Relaxed structures from a DFT study of the fcc Cu(111) / Ti-terminated Mn5Si3-type Ti5Si3(10-10) junction

They can include metastable forms and reference structures, such as a clean host or a free molecule. Learned potentials proposed many of the starting structures, and made any amorphous part.

One of the parted halves (Si30Ti54), relaxed in r2SCAN with the first 36 atoms held:
84
Lattice="8.8944 0 0 -0.1748 12.6417 0 0 0 34" pbc="T T F"
Ti 5.603 0.577 23.163
Ti 8.573 1.6 23.163
Ti 8.509 4.791 23.163
Ti 2.586 5.814 23.163
Ti 2.521 9.004 23.163
Ti 5.492 10.028 23.163
Ti 2.641 1.088 23.679
Ti 4.094 3.195 23.685
Ti 5.547 5.302 23.679
Ti 7.001 7.409 23.685
Ti 8.454 9.516 23.679
Ti 1.013 11.623 23.685
Si 6.65 2.967 24.07
Si 1.538 3.424 24.07
Si 0.662 7.181 24.07
Si 4.445 7.637 24.07
Si 3.569 11.395 24.07
Si 7.351 11.851 24.07
Si 0.75 0.86 25.474
Si 4.532 1.317 25.474
Si 3.656 5.074 25.474
Si 7.439 5.531 25.474
Si 6.563 9.288 25.474
Si 1.451 9.744 25.474
Ti 7.088 1.088 25.858
Ti 8.541 3.195 25.865
Ti 1.1 5.302 25.858
Ti 2.554 7.409 25.865
Ti 4.007 9.516 25.858
Ti 5.46 11.623 25.865
Ti 2.609 2.684 26.381
Ti 5.58 3.707 26.381
Ti 5.515 6.897 26.381
Ti 8.486 7.921 26.381
Ti 8.422 11.111 26.381
Ti 2.498 12.135 26.381
Ti 2.51 2.749 16.881
Ti 5.681 3.641 16.88
Ti 5.417 6.963 16.882
Ti 8.587 7.856 16.88
Ti 8.323 11.177 16.881
Ti 2.599 12.069 16.879
Si 0.756 0.85 17.26
Ti 7.089 1.088 17.33
Si 4.528 1.326 17.269
Ti 8.543 3.195 17.316
Si 3.663 5.064 17.261
Ti 1.101 5.302 17.329
Si 7.435 5.54 17.27
Ti 2.555 7.409 17.317
Si 6.569 9.278 17.263
Ti 4.008 9.516 17.33
Si 1.446 9.754 17.267
Ti 5.461 11.623 17.315
Si 6.68 2.949 19.101
Si 1.51 3.441 19.101
Si 0.692 7.163 19.101
Si 4.417 7.655 19.101
Si 3.598 11.378 19.1
Si 7.323 11.869 19.101
Ti 2.641 1.088 19.308
Ti 4.095 3.195 19.308
Ti 5.548 5.302 19.308
Ti 7.001 7.409 19.308
Ti 8.455 9.516 19.308
Ti 1.013 11.623 19.308
Ti 5.565 0.606 19.863
Ti 8.613 1.57 19.861
Ti 8.472 4.82 19.863
Ti 2.625 5.784 19.861
Ti 2.484 9.034 19.862
Ti 5.531 9.998 19.862
Si 1.282 0.473 21.513
Si 4 1.704 21.513
Si 4.188 4.687 21.513
Si 6.907 5.918 21.513
Si 7.095 8.901 21.513
Si 0.92 10.132 21.513
Ti 1.844 3.2 21.57
Ti 6.344 3.191 21.57
Ti 0.356 7.405 21.57
Ti 4.751 7.414 21.57
Ti 3.263 11.619 21.57
Ti 7.658 11.628 21.57

One of the parted halves (Si30Ti54, net moment 28.4 μB), relaxed in r2SCAN with the first 36 atoms held:
84
Lattice="8.8944 0 0 -0.1748 12.6417 0 0 0 34" pbc="T T F"
Ti 5.603 0.577 23.163
Ti 8.573 1.6 23.163
Ti 8.509 4.791 23.163
Ti 2.586 5.814 23.163
Ti 2.521 9.004 23.163
Ti 5.492 10.028 23.163
Ti 2.641 1.088 23.679
Ti 4.094 3.195 23.685
Ti 5.547 5.302 23.679
Ti 7.001 7.409 23.685
Ti 8.454 9.516 23.679
Ti 1.013 11.623 23.685
Si 6.65 2.967 24.07
Si 1.538 3.424 24.07
Si 0.662 7.181 24.07
Si 4.445 7.637 24.07
Si 3.569 11.395 24.07
Si 7.351 11.851 24.07
Si 0.75 0.86 25.474
Si 4.532 1.317 25.474
Si 3.656 5.074 25.474
Si 7.439 5.531 25.474
Si 6.563 9.288 25.474
Si 1.451 9.744 25.474
Ti 7.088 1.088 25.858
Ti 8.541 3.195 25.865
Ti 1.1 5.302 25.858
Ti 2.554 7.409 25.865
Ti 4.007 9.516 25.858
Ti 5.46 11.623 25.865
Ti 2.609 2.684 26.381
Ti 5.58 3.707 26.381
Ti 5.515 6.897 26.381
Ti 8.486 7.921 26.381
Ti 8.422 11.111 26.381
Ti 2.498 12.135 26.381
Ti 2.549 2.73 16.809
Ti 5.636 3.659 16.808
Ti 5.473 6.945 16.8
Ti 8.542 7.879 16.812
Ti 8.371 11.152 16.811
Ti 2.54 12.089 16.802
Ti 8.536 3.193 17.247
Ti 2.578 7.426 17.244
Ti 4.009 9.524 17.25
Ti 5.441 11.611 17.245
Ti 7.073 1.066 17.281
Ti 1.11 5.32 17.292
Si 0.74 0.864 17.469
Si 4.526 1.311 17.469
Si 3.66 5.08 17.461
Si 7.446 5.526 17.457
Si 6.56 9.29 17.495
Si 1.456 9.743 17.495
Si 6.666 2.955 19.044
Si 1.516 3.43 19.045
Si 0.696 7.189 19.045
Si 4.441 7.655 19.039
Si 3.577 11.382 19.041
Si 7.322 11.846 19.044
Ti 2.636 1.089 19.338
Ti 4.092 3.197 19.325
Ti 5.552 5.302 19.334
Ti 7.015 7.403 19.331
Ti 8.455 9.516 19.347
Ti 1.003 11.627 19.334
Ti 5.588 0.58 19.903
Ti 8.576 1.586 19.906
Ti 8.504 4.805 19.902
Ti 2.602 5.809 19.901
Ti 2.523 9.015 19.914
Ti 5.494 10.021 19.913
Si 1.276 0.475 21.522
Si 4.003 1.705 21.519
Ti 1.836 3.206 21.547
Ti 6.352 3.185 21.547
Si 4.185 4.687 21.519
Si 6.912 5.916 21.521
Ti 0.366 7.402 21.548
Ti 4.747 7.416 21.546
Si 7.089 8.898 21.522
Si 0.925 10.134 21.523
Ti 3.267 11.618 21.547
Ti 7.649 11.63 21.548
